Relaxed structures from a DFT study of gaseous WF5(NH2); name: amidopentafluorotungsten

They can include metastable forms and fragments. An ion may have rearranged or come apart. Learned potentials proposed many of the starting structures.

The cation of WF5(NH2) (5 F, 2 H, 1 N and 1 W atoms, charge +1, doublet), relaxed in ωB97X-D3(BJ):
9
pbc="F F F"
W 0.345 0.377 -0.6
F -0.076 1.827 0.406
F 1.135 1.23 -1.96
F 0.537 -1.318 -1.215
F 1.802 0.127 0.449
F -1.356 0.367 -1.229
N -0.628 -0.685 1.091
H -1.511 -1.197 1.018
H -0.247 -0.727 2.041

The anion of WF5(NH2) (5 F, 2 H, 1 N and 1 W atoms, charge -1, doublet), relaxed in ωB97X-D3(BJ):
9
pbc="F F F"
W -0.358 -0.4 -0.045
F -0.175 -0.278 -1.965
F -1.655 -1.866 -0.209
F -0.473 -0.446 1.882
F -1.859 0.737 -0.115
F 0.945 -1.761 -0.003
N 0.94 1.059 0.12
H 1.38 1.516 -0.667
H 1.254 1.439 1.001
